Relaxed structures from a DFT study of these cases:
- tetrakis(ethylmethylamido)hafnium adsorbed on a full inhibitor layer of aniline (bound by aniline → C6H6N* + ½ H2; 1.9 per nm²), less one molecule per cell, on bare Ru(0001)
- the reaction Hf(NEtMe)4 → Hf(NEtMe)3* + NEtMe* (Hf(NEtMe)4 = tetrakis(ethylmethylamido)hafnium) at a full inhibitor layer of aniline (bound by aniline → C6H6N* + ½ H2; 1.9 per nm²) on bare Ru(0001)
- the reaction Hf(NEtMe)4 → C12H31HfN4* + H* (by C-H scission; Hf(NEtMe)4 = tetrakis(ethylmethylamido)hafnium) at a full inhibitor layer of aniline (bound by aniline → C6H6N* + ½ H2; 1.9 per nm²), less one molecule per cell, on bare Ru(0001)
- the reaction Hf(NEtMe)4 → C12H31HfN4* + H* (by C-H scission; Hf(NEtMe)4 = tetrakis(ethylmethylamido)hafnium) at a full inhibitor layer of aniline (bound by aniline → C6H6N* + ½ H2; 1.9 per nm²) on bare Ru(0001)
- the reaction [C6H5N]H* + Hf(NEtMe)4 → [C6H5N]Hf(NEtMe)3* + HNEtMe (Hf(NEtMe)4 = tetrakis(ethylmethylamido)hafnium) at a full inhibitor layer of aniline (bound by aniline → C6H6N* + ½ H2; 1.9 per nm²) on bare Ru(0001)
- tetrakis(ethylmethylamido)hafnium adsorbed on a full inhibitor layer of aniline (bound by aniline → C6H6N* + ½ H2; 1.9 per nm²) on bare Ru(0001)

They can include metastable forms and reference structures, such as a clean host or a free molecule. Learned potentials proposed many of the starting structures, and made any amorphous part.

A slab (C30H50HfN7Ru100), relaxed in r2SCAN+rVV10 with the first 50 atoms held:
188
Lattice="13.485 0 0 -6.7425 11.6784 0 0 0 30" pbc="T T F"
Ru 0 1.557 6
Ru 2.697 1.557 6
Ru 5.394 1.557 6
Ru 8.091 1.557 6
Ru 10.788 1.557 6
Ru -1.349 3.893 6
Ru 1.348 3.893 6
Ru 4.045 3.893 6
Ru 6.742 3.893 6
Ru 9.439 3.893 6
Ru -2.697 6.229 6
Ru 0 6.229 6
Ru 2.697 6.229 6
Ru 5.394 6.229 6
Ru 8.091 6.229 6
Ru -4.046 8.564 6
Ru -1.349 8.564 6
Ru 1.348 8.564 6
Ru 4.045 8.564 6
Ru 6.742 8.564 6
Ru -5.394 10.9 6
Ru -2.697 10.9 6
Ru 0 10.9 6
Ru 2.697 10.9 6
Ru 5.394 10.9 6
Ru 1.348 0.779 8.126
Ru 4.045 0.779 8.126
Ru 6.742 0.779 8.126
Ru 9.439 0.779 8.126
Ru 12.136 0.779 8.126
Ru 0 3.114 8.126
Ru 2.697 3.114 8.126
Ru 5.394 3.114 8.126
Ru 8.091 3.114 8.126
Ru 10.788 3.114 8.126
Ru -1.349 5.45 8.126
Ru 1.348 5.45 8.126
Ru 4.045 5.45 8.126
Ru 6.742 5.45 8.126
Ru 9.439 5.45 8.126
Ru -2.697 7.786 8.126
Ru 0 7.786 8.126
Ru 2.697 7.786 8.126
Ru 5.394 7.786 8.126
Ru 8.091 7.786 8.126
Ru -4.046 10.121 8.126
Ru -1.349 10.121 8.126
Ru 1.348 10.121 8.126
Ru 4.045 10.121 8.126
Ru 6.742 10.121 8.126
Ru 2.69 1.563 10.237
Ru -1.35 3.891 10.228
Ru 6.744 3.881 10.248
Ru 9.439 3.898 10.249
Ru 5.396 6.228 10.224
Ru -1.346 8.555 10.241
Ru 4.039 8.565 10.245
Ru 6.746 8.563 10.249
Ru -2.693 10.902 10.225
Ru 5.401 1.549 10.264
Ru -0.005 1.554 10.255
Ru 8.097 1.554 10.251
Ru 10.798 1.558 10.258
Ru 1.347 3.9 10.25
Ru 4.053 3.893 10.251
Ru -2.706 6.23 10.261
Ru 0.006 6.217 10.267
Ru 2.698 6.232 10.264
Ru 8.084 6.233 10.276
Ru -4.043 8.563 10.264
Ru 1.35 8.565 10.255
Ru -5.388 10.902 10.256
Ru -0.002 10.909 10.265
Ru 2.699 10.911 10.255
Ru 5.398 10.901 10.259
Ru 12.154 0.725 12.311
Ru 1.349 0.776 12.294
Ru 4.032 0.829 12.322
Ru 9.449 0.764 12.29
Ru 0.037 3.079 12.328
Ru 2.705 3.119 12.27
Ru 5.413 3.112 12.295
Ru 8.107 3.091 12.276
Ru 4.049 5.437 12.324
Ru 6.774 5.405 12.335
Ru -1.358 5.488 12.326
Ru 9.444 5.451 12.297
Ru -2.681 7.779 12.293
Ru 0.035 7.803 12.279
Ru 2.663 7.835 12.303
Ru 5.386 7.826 12.311
Ru -4.045 10.127 12.32
Ru -1.315 10.085 12.328
Ru 1.389 10.098 12.285
Ru 4.042 10.157 12.293
Ru 6.723 10.158 12.286
Ru 6.784 0.796 12.373
Ru 10.771 3.105 12.352
Ru 1.364 5.468 12.363
Ru 8.104 7.793 12.354
C 5.445 0.005 14.445
C 2.95 0.069 14.411
C 4.208 0.763 14.449
C -1.121 2.505 14.434
C 0.01 4.725 14.449
C 5.534 4.826 14.429
C 4.282 6.939 14.417
C 6.772 6.99 14.441
C 5.505 7.695 14.446
C -2.643 9.58 14.435
N 6.627 0.685 14.51
C 11.069 3.123 14.499
C 0.086 3.275 14.463
C -2.48 4.552 14.452
C -1.291 5.363 14.478
N 1.176 5.426 14.502
C 4.274 5.508 14.478
C 6.773 5.543 14.481
N 7.926 7.716 14.491
C -1.361 10.233 14.475
C -3.868 10.316 14.476
H 2.053 0.627 14.691
H 12.427 1.451 14.708
H 5.558 3.766 14.693
H 10.067 5.027 14.742
H 0.98 6.4 14.739
H 3.362 7.459 14.693
H -2.684 8.525 14.713
H 7.372 0.035 14.778
H 8.695 7.105 14.767
H -4.76 9.826 14.849
H 3.066 10.196 14.811
H 4.251 1.761 14.868
H 10.244 2.561 14.923
H 0.994 2.847 14.876
H 3.387 5.012 14.855
H 7.652 5.049 14.878
H -1.347 6.363 14.9
H 5.505 8.696 14.863
H -0.507 9.706 14.889
H 9.687 0.229 15.163
H 5.244 10.968 15.543
C 3.084 10.928 15.645
H 1.458 8.742 15.817
H 7.269 2.669 15.956
H 8.717 3.678 15.986
C 4.459 10.898 16.305
N 1.968 10.667 16.54
C 7.99 3.153 16.625
H 4.91 2.771 16.798
C 1.748 9.249 16.755
H 4.616 9.972 16.863
H 11.318 0.06 16.995
H -2.749 11.299 16.999
H 2.638 8.732 17.143
H 7.459 3.923 17.206
H 3.487 1.876 17.353
N 8.664 2.162 17.439
H 10.518 3.141 17.41
H -1.516 10.096 17.351
H 0.944 9.086 17.482
C 4.369 2.43 17.682
C -1.974 11.016 17.723
Hf 7.803 0.345 17.792
N 5.775 0.354 17.913
C 9.828 2.683 18.139
H 4.027 3.308 18.235
C 5.276 1.564 18.553
H 10.369 1.843 18.59
H -2.482 10.778 18.672
H 9.009 4.582 18.824
H 6.139 2.176 18.866
H 3.568 11.025 19.031
C 9.504 3.698 19.231
H 4.746 1.302 19.484
H 10.416 4.03 19.732
N 1.606 11.431 19.66
H 8.845 3.25 19.978
C 2.983 11.08 19.954
H 3.047 10.095 20.44
H -0.302 11.364 20.476
H 10.225 0.125 20.613
C 0.735 11.316 20.819
H 0.869 10.323 21.278
H 7.527 1.703 21.46
C 7.7 0.711 21.882
H 8.716 0.684 22.278
H 7.014 0.57 22.72

A slab (C30H50HfN7Ru100), relaxed in r2SCAN+rVV10 with the first 50 atoms held:
188
Lattice="13.485 0 0 -6.7425 11.6784 0 0 0 30" pbc="T T F"
Ru 0 1.557 6
Ru 2.697 1.557 6
Ru 5.394 1.557 6
Ru 8.091 1.557 6
Ru 10.788 1.557 6
Ru -1.349 3.893 6
Ru 1.348 3.893 6
Ru 4.045 3.893 6
Ru 6.742 3.893 6
Ru 9.439 3.893 6
Ru -2.697 6.229 6
Ru 0 6.229 6
Ru 2.697 6.229 6
Ru 5.394 6.229 6
Ru 8.091 6.229 6
Ru -4.046 8.564 6
Ru -1.349 8.564 6
Ru 1.348 8.564 6
Ru 4.045 8.564 6
Ru 6.742 8.564 6
Ru -5.394 10.9 6
Ru -2.697 10.9 6
Ru 0 10.9 6
Ru 2.697 10.9 6
Ru 5.394 10.9 6
Ru 1.348 0.779 8.126
Ru 4.045 0.779 8.126
Ru 6.742 0.779 8.126
Ru 9.439 0.779 8.126
Ru 12.136 0.779 8.126
Ru 0 3.114 8.126
Ru 2.697 3.114 8.126
Ru 5.394 3.114 8.126
Ru 8.091 3.114 8.126
Ru 10.788 3.114 8.126
Ru -1.349 5.45 8.126
Ru 1.348 5.45 8.126
Ru 4.045 5.45 8.126
Ru 6.742 5.45 8.126
Ru 9.439 5.45 8.126
Ru -2.697 7.786 8.126
Ru 0 7.786 8.126
Ru 2.697 7.786 8.126
Ru 5.394 7.786 8.126
Ru 8.091 7.786 8.126
Ru -4.046 10.121 8.126
Ru -1.349 10.121 8.126
Ru 1.348 10.121 8.126
Ru 4.045 10.121 8.126
Ru 6.742 10.121 8.126
Ru 2.691 1.563 10.237
Ru -1.35 3.891 10.228
Ru 1.348 3.901 10.25
Ru 6.744 3.882 10.248
Ru 9.438 3.899 10.248
Ru 5.396 6.228 10.224
Ru -1.346 8.556 10.241
Ru 4.039 8.566 10.244
Ru 6.746 8.563 10.249
Ru -2.693 10.902 10.225
Ru 5.401 1.548 10.264
Ru -0.005 1.554 10.254
Ru 8.097 1.555 10.251
Ru 10.799 1.559 10.258
Ru 4.053 3.893 10.251
Ru -2.706 6.23 10.261
Ru 0.006 6.217 10.267
Ru 2.698 6.232 10.263
Ru 8.083 6.233 10.276
Ru -4.043 8.563 10.264
Ru 1.351 8.565 10.255
Ru -5.388 10.902 10.255
Ru -0.002 10.909 10.265
Ru 2.7 10.912 10.255
Ru 5.399 10.901 10.259
Ru 12.154 0.725 12.312
Ru 1.351 0.776 12.293
Ru 4.031 0.829 12.322
Ru 9.449 0.764 12.29
Ru 0.037 3.078 12.328
Ru 2.705 3.12 12.271
Ru 5.413 3.113 12.295
Ru 8.108 3.091 12.276
Ru 4.05 5.437 12.322
Ru 6.774 5.406 12.335
Ru -1.357 5.487 12.324
Ru 9.444 5.451 12.297
Ru -2.681 7.779 12.293
Ru 0.035 7.803 12.279
Ru 2.664 7.834 12.303
Ru 5.386 7.826 12.309
Ru -4.045 10.128 12.317
Ru -1.315 10.085 12.33
Ru 1.391 10.098 12.286
Ru 4.043 10.158 12.292
Ru 6.724 10.158 12.286
Ru 6.784 0.795 12.373
Ru 10.771 3.107 12.35
Ru 1.363 5.469 12.363
Ru 8.103 7.794 12.354
C 5.448 0.004 14.445
C 2.953 0.067 14.412
C 4.209 0.761 14.449
C -1.111 2.499 14.428
C 0.009 4.726 14.45
C 5.537 4.824 14.43
C 4.279 6.933 14.416
C 6.769 6.991 14.441
C 5.5 7.692 14.443
C -2.636 9.579 14.434
N 6.627 0.686 14.509
C 11.076 3.113 14.497
C 0.092 3.277 14.462
C -2.48 4.539 14.46
C -1.296 5.357 14.479
N 1.171 5.432 14.502
C 4.275 5.502 14.476
C 6.774 5.544 14.481
N 7.92 7.721 14.491
C -1.357 10.233 14.476
C -3.863 10.314 14.472
H 2.057 0.623 14.694
H 12.443 1.446 14.701
H 5.563 3.764 14.695
H 0.971 6.406 14.737
H 3.358 7.45 14.691
H -2.677 8.523 14.71
H 7.374 0.04 14.78
H 3.388 5.003 14.849
H 10.066 5.009 14.752
H 8.692 7.112 14.767
H -4.755 9.821 14.841
H 3.001 10.194 14.83
H 4.253 1.76 14.867
H 10.254 2.543 14.917
H 1.003 2.853 14.874
H 7.655 5.052 14.874
H -1.357 6.359 14.895
H 5.497 8.693 14.86
H -0.501 9.706 14.888
H 9.644 0.228 15.185
H 5.2 10.946 15.516
C 3.042 10.925 15.662
H 8.694 3.631 15.926
H 1.412 8.746 15.884
H 7.237 2.64 15.964
C 4.431 10.885 16.295
C 7.975 3.141 16.601
N 1.944 10.675 16.582
H 4.902 2.795 16.815
C 1.722 9.259 16.811
H 4.592 9.959 16.852
H 11.311 0.048 16.98
H -2.739 11.329 16.986
H 7.463 3.94 17.16
H 2.617 8.74 17.186
H 3.481 1.879 17.339
N 8.651 2.177 17.443
H 10.515 3.135 17.376
H -1.515 10.123 17.358
H 0.932 9.105 17.555
C 4.348 2.444 17.688
C -1.981 11.041 17.726
Hf 7.794 0.365 17.828
N 5.764 0.379 17.944
C 9.819 2.716 18.122
H 3.983 3.316 18.235
C 5.248 1.586 18.575
H 10.349 1.889 18.608
H 9.03 4.655 18.722
H -2.509 10.797 18.661
H 6.1 2.205 18.901
H 3.564 11.04 19.048
C 9.505 3.78 19.169
H 4.703 1.32 19.496
H 10.419 4.116 19.662
N 1.619 11.484 19.699
H 8.832 3.376 19.929
C 2.995 11.117 19.978
H 3.051 10.138 20.478
H -0.279 11.456 20.544
H 10.256 0.165 20.619
C 0.763 11.406 20.873
H 0.893 10.423 21.356
H 7.58 1.808 21.462
C 7.756 0.825 21.904
H 8.78 0.802 22.279
H 7.087 0.71 22.76

A slab (C30H50HfN7Ru100), relaxed in r2SCAN+rVV10 with the first 50 atoms held:
188
Lattice="13.485 0 0 -6.7425 11.6784 0 0 0 30" pbc="T T F"
Ru 0 1.557 6
Ru 2.697 1.557 6
Ru 5.394 1.557 6
Ru 8.091 1.557 6
Ru 10.788 1.557 6
Ru -1.349 3.893 6
Ru 1.348 3.893 6
Ru 4.045 3.893 6
Ru 6.742 3.893 6
Ru 9.439 3.893 6
Ru -2.697 6.229 6
Ru 0 6.229 6
Ru 2.697 6.229 6
Ru 5.394 6.229 6
Ru 8.091 6.229 6
Ru -4.046 8.564 6
Ru -1.349 8.564 6
Ru 1.348 8.564 6
Ru 4.045 8.564 6
Ru 6.742 8.564 6
Ru -5.394 10.9 6
Ru -2.697 10.9 6
Ru 0 10.9 6
Ru 2.697 10.9 6
Ru 5.394 10.9 6
Ru 1.348 0.779 8.126
Ru 4.045 0.779 8.126
Ru 6.742 0.779 8.126
Ru 9.439 0.779 8.126
Ru 12.136 0.779 8.126
Ru 0 3.114 8.126
Ru 2.697 3.114 8.126
Ru 5.394 3.114 8.126
Ru 8.091 3.114 8.126
Ru 10.788 3.114 8.126
Ru -1.349 5.45 8.126
Ru 1.348 5.45 8.126
Ru 4.045 5.45 8.126
Ru 6.742 5.45 8.126
Ru 9.439 5.45 8.126
Ru -2.697 7.786 8.126
Ru 0 7.786 8.126
Ru 2.697 7.786 8.126
Ru 5.394 7.786 8.126
Ru 8.091 7.786 8.126
Ru -4.046 10.121 8.126
Ru -1.349 10.121 8.126
Ru 1.348 10.121 8.126
Ru 4.045 10.121 8.126
Ru 6.742 10.121 8.126
Ru -0.006 1.557 10.246
Ru 2.686 1.564 10.237
Ru -1.353 3.894 10.228
Ru 1.344 3.902 10.242
Ru 4.055 3.893 10.248
Ru 6.746 3.882 10.247
Ru 9.438 3.902 10.244
Ru 5.396 6.224 10.221
Ru -1.35 8.555 10.238
Ru 4.038 8.575 10.238
Ru 6.748 8.56 10.241
Ru -5.386 10.903 10.247
Ru -2.691 10.898 10.221
Ru 2.721 10.894 10.249
Ru 5.401 10.89 10.247
Ru 5.399 1.548 10.258
Ru 8.094 1.553 10.271
Ru 10.789 1.558 10.258
Ru -2.708 6.233 10.264
Ru -0.001 6.218 10.268
Ru 2.695 6.231 10.259
Ru 8.084 6.23 10.274
Ru -4.045 8.56 10.262
Ru 1.346 8.56 10.26
Ru 0.001 10.904 10.285
Ru 1.356 0.777 12.292
Ru 4.019 0.84 12.305
Ru 9.437 0.774 12.308
Ru 12.169 0.776 12.296
Ru 0.032 3.072 12.331
Ru 2.7 3.13 12.261
Ru 5.413 3.119 12.288
Ru 8.116 3.104 12.277
Ru 10.773 3.115 12.348
Ru 4.047 5.44 12.319
Ru 6.778 5.397 12.347
Ru -1.357 5.492 12.33
Ru 9.445 5.455 12.297
Ru -2.686 7.78 12.292
Ru 0.014 7.802 12.28
Ru 2.67 7.793 12.288
Ru 5.39 7.809 12.286
Ru -4.061 10.124 12.313
Ru -1.339 10.101 12.329
Ru 1.379 10.086 12.312
Ru 6.736 10.136 12.293
Ru 6.741 0.817 12.36
Ru 1.364 5.474 12.35
Ru 8.096 7.792 12.354
Ru 4.003 10.129 12.44
H 5.375 10.9 13.337
H 9.528 0.086 14.241
H 1.902 10.182 14.258
C 2.957 10.622 14.254
C 2.807 0.119 14.37
C 5.3 0.132 14.426
C 4.046 0.852 14.436
C -1.034 2.538 14.428
C 5.599 4.736 14.434
C 0.058 4.772 14.438
C 4.266 6.802 14.392
C 6.759 6.945 14.439
C 5.466 7.605 14.404
C -2.729 9.663 14.449
N 6.468 0.845 14.487
C 11.141 3.136 14.492
C 0.157 3.326 14.459
C -2.428 4.562 14.463
C -1.253 5.391 14.483
C 4.314 5.377 14.473
N 1.225 5.471 14.481
C 6.812 5.499 14.501
N 7.884 7.716 14.494
C -3.971 10.364 14.471
C -1.471 10.359 14.456
H 1.89 0.655 14.639
H 12.549 1.491 14.701
H 5.663 3.678 14.703
H 1.051 6.447 14.718
H 3.332 7.291 14.683
H -2.734 8.613 14.744
H 7.223 0.24 14.809
H 4.053 1.859 14.843
H 3.441 4.85 14.841
H 10.114 5.021 14.759
H 8.674 7.134 14.777
H 5.409 8.599 14.829
H -4.855 9.855 14.837
H 10.323 2.571 14.927
H 1.077 2.916 14.864
H 7.708 5.032 14.897
H -1.326 6.393 14.894
H -0.603 9.863 14.857
H 6.33 10.633 15.025
H 0.088 8.021 15.511
H 11.108 0.531 15.569
N 3.488 10.309 15.554
C 5.968 10.812 16.038
C 4.506 11.247 16.071
H 8.758 0.75 16.294
H 0.605 9.518 16.275
C 0.398 8.453 16.48
H 6.587 11.598 16.485
H 6.116 9.907 16.625
H 0.709 5.902 16.898
H 4.94 7.322 16.973
N 1.562 7.81 17.048
H 7.984 2.121 17.077
H 4.272 11.464 17.13
H -0.474 8.437 17.153
C 8.597 1.236 17.258
H 3.148 5.587 17.251
Hf 2.866 9.358 17.297
H 9.567 1.555 17.644
C 1.245 6.52 17.631
H 6.342 8.069 17.73
H 6.862 0.134 17.898
C 5.319 7.715 17.921
C 2.48 5.775 18.094
C 7.901 0.305 18.233
N 4.437 8.748 18.439
N 1.834 10.71 18.415
H 2.203 4.814 18.532
H 0.55 6.661 18.478
H 5.386 6.866 18.616
H 3.026 6.352 18.844
H 5.912 11.014 19.121
H 7.818 0.808 19.208
H 6.947 9.595 19.307
H 0.182 9.839 19.447
C 1.268 9.983 19.545
H 1.719 8.986 19.644
C 4.841 9.239 19.747
C 6.087 10.121 19.724
H 4.013 9.814 20.173
H 5.014 8.385 20.421
H 1.452 10.509 20.492
H 6.35 10.438 20.736

A slab (C30H50HfN7Ru100), relaxed in r2SCAN+rVV10 with the first 50 atoms held:
188
Lattice="13.485 0 0 -6.7425 11.6784 0 0 0 30" pbc="T T F"
Ru 0 1.557 6
Ru 2.697 1.557 6
Ru 5.394 1.557 6
Ru 8.091 1.557 6
Ru 10.788 1.557 6
Ru -1.349 3.893 6
Ru 1.348 3.893 6
Ru 4.045 3.893 6
Ru 6.742 3.893 6
Ru 9.439 3.893 6
Ru -2.697 6.229 6
Ru 0 6.229 6
Ru 2.697 6.229 6
Ru 5.394 6.229 6
Ru 8.091 6.229 6
Ru -4.046 8.564 6
Ru -1.349 8.564 6
Ru 1.348 8.564 6
Ru 4.045 8.564 6
Ru 6.742 8.564 6
Ru -5.394 10.9 6
Ru -2.697 10.9 6
Ru 0 10.9 6
Ru 2.697 10.9 6
Ru 5.394 10.9 6
Ru 1.348 0.779 8.126
Ru 4.045 0.779 8.126
Ru 6.742 0.779 8.126
Ru 9.439 0.779 8.126
Ru 12.136 0.779 8.126
Ru 0 3.114 8.126
Ru 2.697 3.114 8.126
Ru 5.394 3.114 8.126
Ru 8.091 3.114 8.126
Ru 10.788 3.114 8.126
Ru -1.349 5.45 8.126
Ru 1.348 5.45 8.126
Ru 4.045 5.45 8.126
Ru 6.742 5.45 8.126
Ru 9.439 5.45 8.126
Ru -2.697 7.786 8.126
Ru 0 7.786 8.126
Ru 2.697 7.786 8.126
Ru 5.394 7.786 8.126
Ru 8.091 7.786 8.126
Ru -4.046 10.121 8.126
Ru -1.349 10.121 8.126
Ru 1.348 10.121 8.126
Ru 4.045 10.121 8.126
Ru 6.742 10.121 8.126
Ru 2.692 1.564 10.233
Ru -1.352 3.895 10.23
Ru 1.345 3.902 10.245
Ru 4.054 3.892 10.249
Ru 9.438 3.9 10.246
Ru 5.398 6.225 10.223
Ru -1.348 8.556 10.235
Ru 4.044 8.576 10.237
Ru 6.747 8.556 10.241
Ru -2.693 10.901 10.225
Ru 2.726 10.893 10.236
Ru 5.395 1.55 10.261
Ru 0.001 1.557 10.256
Ru 8.096 1.554 10.269
Ru 10.793 1.561 10.255
Ru 6.746 3.882 10.25
Ru -2.709 6.234 10.262
Ru -0.001 6.215 10.266
Ru 2.698 6.229 10.258
Ru 8.083 6.233 10.275
Ru -4.047 8.563 10.263
Ru 1.345 8.556 10.255
Ru -5.384 10.901 10.256
Ru -0.001 10.907 10.274
Ru 5.396 10.894 10.252
Ru 1.359 0.793 12.307
Ru 4.021 0.837 12.324
Ru 9.448 0.761 12.316
Ru 12.158 0.759 12.293
Ru 0.032 3.099 12.337
Ru 2.697 3.124 12.265
Ru 5.409 3.118 12.294
Ru 8.118 3.103 12.28
Ru 10.782 3.119 12.334
Ru 4.048 5.439 12.321
Ru 6.778 5.4 12.342
Ru -1.367 5.504 12.334
Ru 1.366 5.483 12.348
Ru 9.448 5.459 12.298
Ru -2.687 7.793 12.288
Ru 0.015 7.802 12.273
Ru 2.676 7.792 12.283
Ru 5.386 7.822 12.296
Ru -4.044 10.125 12.318
Ru -1.329 10.095 12.328
Ru 1.38 10.089 12.297
Ru 6.713 10.127 12.296
Ru 6.746 0.813 12.352
Ru 8.095 7.794 12.357
Ru 4.018 10.144 12.393
H -6.727 11.672 13.351
H 9.398 0.208 14.084
H 1.806 10.231 14.115
C 2.875 10.708 14.109
C 2.895 0.096 14.422
C 5.385 0.069 14.439
C -2.435 4.701 14.437
C 5.587 4.74 14.432
C 0.053 4.873 14.444
C 4.258 6.806 14.401
C 6.751 6.947 14.442
C 5.458 7.607 14.419
C -2.671 9.623 14.447
C 4.139 0.805 14.462
N 6.546 0.783 14.494
C -1.07 2.659 14.462
C 11.114 3.269 14.482
C 0.131 3.425 14.472
C 4.302 5.382 14.478
C -1.249 5.506 14.484
C 6.802 5.5 14.495
N 1.217 5.571 14.481
N 7.877 7.719 14.497
C -3.904 10.342 14.48
C -1.398 10.294 14.465
H 1.995 0.644 14.702
H 12.497 1.618 14.745
H 5.651 3.682 14.703
H 10.107 5.174 14.714
H 1.028 6.554 14.69
H 3.324 7.302 14.677
H -2.696 8.568 14.723
H 7.306 0.167 14.78
H 3.429 4.855 14.846
H 8.666 7.14 14.785
H -4.797 9.839 14.837
H 4.171 1.81 14.871
H 10.282 2.723 14.911
H 1.045 3 14.874
H 7.699 5.031 14.889
H -1.303 6.522 14.861
H 5.406 8.596 14.853
H -0.531 9.773 14.858
H 6.045 10.517 14.994
H 11.016 0.639 15.366
N 3.25 10.507 15.479
H 8.713 1.32 15.954
C 5.727 10.83 15.99
C 4.318 11.399 15.961
H 6.43 11.594 16.341
H -1.013 7.992 16.493
H 8.162 2.829 16.659
H 5.79 9.983 16.672
C 8.591 1.854 16.898
H 0.641 6.276 16.914
H 10.814 0.042 16.989
H 2.323 6.731 16.991
H 4.35 7.804 17.015
N 0.981 8.342 17.118
H -0.703 9.612 17.121
Hf 2.339 9.872 17.244
H 9.577 2.008 17.342
C -0.45 8.557 17.251
H 6.653 1.097 17.435
C 1.341 6.955 17.421
C 7.676 1.103 17.844
C 4.59 8.07 18.051
H 5.67 8.267 18.071
N 1.364 11.418 18.114
H -0.833 8.246 18.232
N 3.8 9.206 18.491
H 4.402 7.179 18.67
H 7.623 1.652 18.796
C 1.362 6.632 18.913
H 1.641 5.587 19.073
H -0.381 10.932 19.235
H 5.391 11.356 19.216
C 0.714 10.89 19.309
H 0.384 6.785 19.373
H 2.086 7.267 19.427
H 0.981 9.835 19.475
H 6.309 9.874 19.5
C 4.16 9.68 19.816
C 5.466 10.471 19.852
H 3.354 10.319 20.19
H 1.016 11.443 20.208
H 4.229 8.826 20.51
H 5.692 10.797 20.869
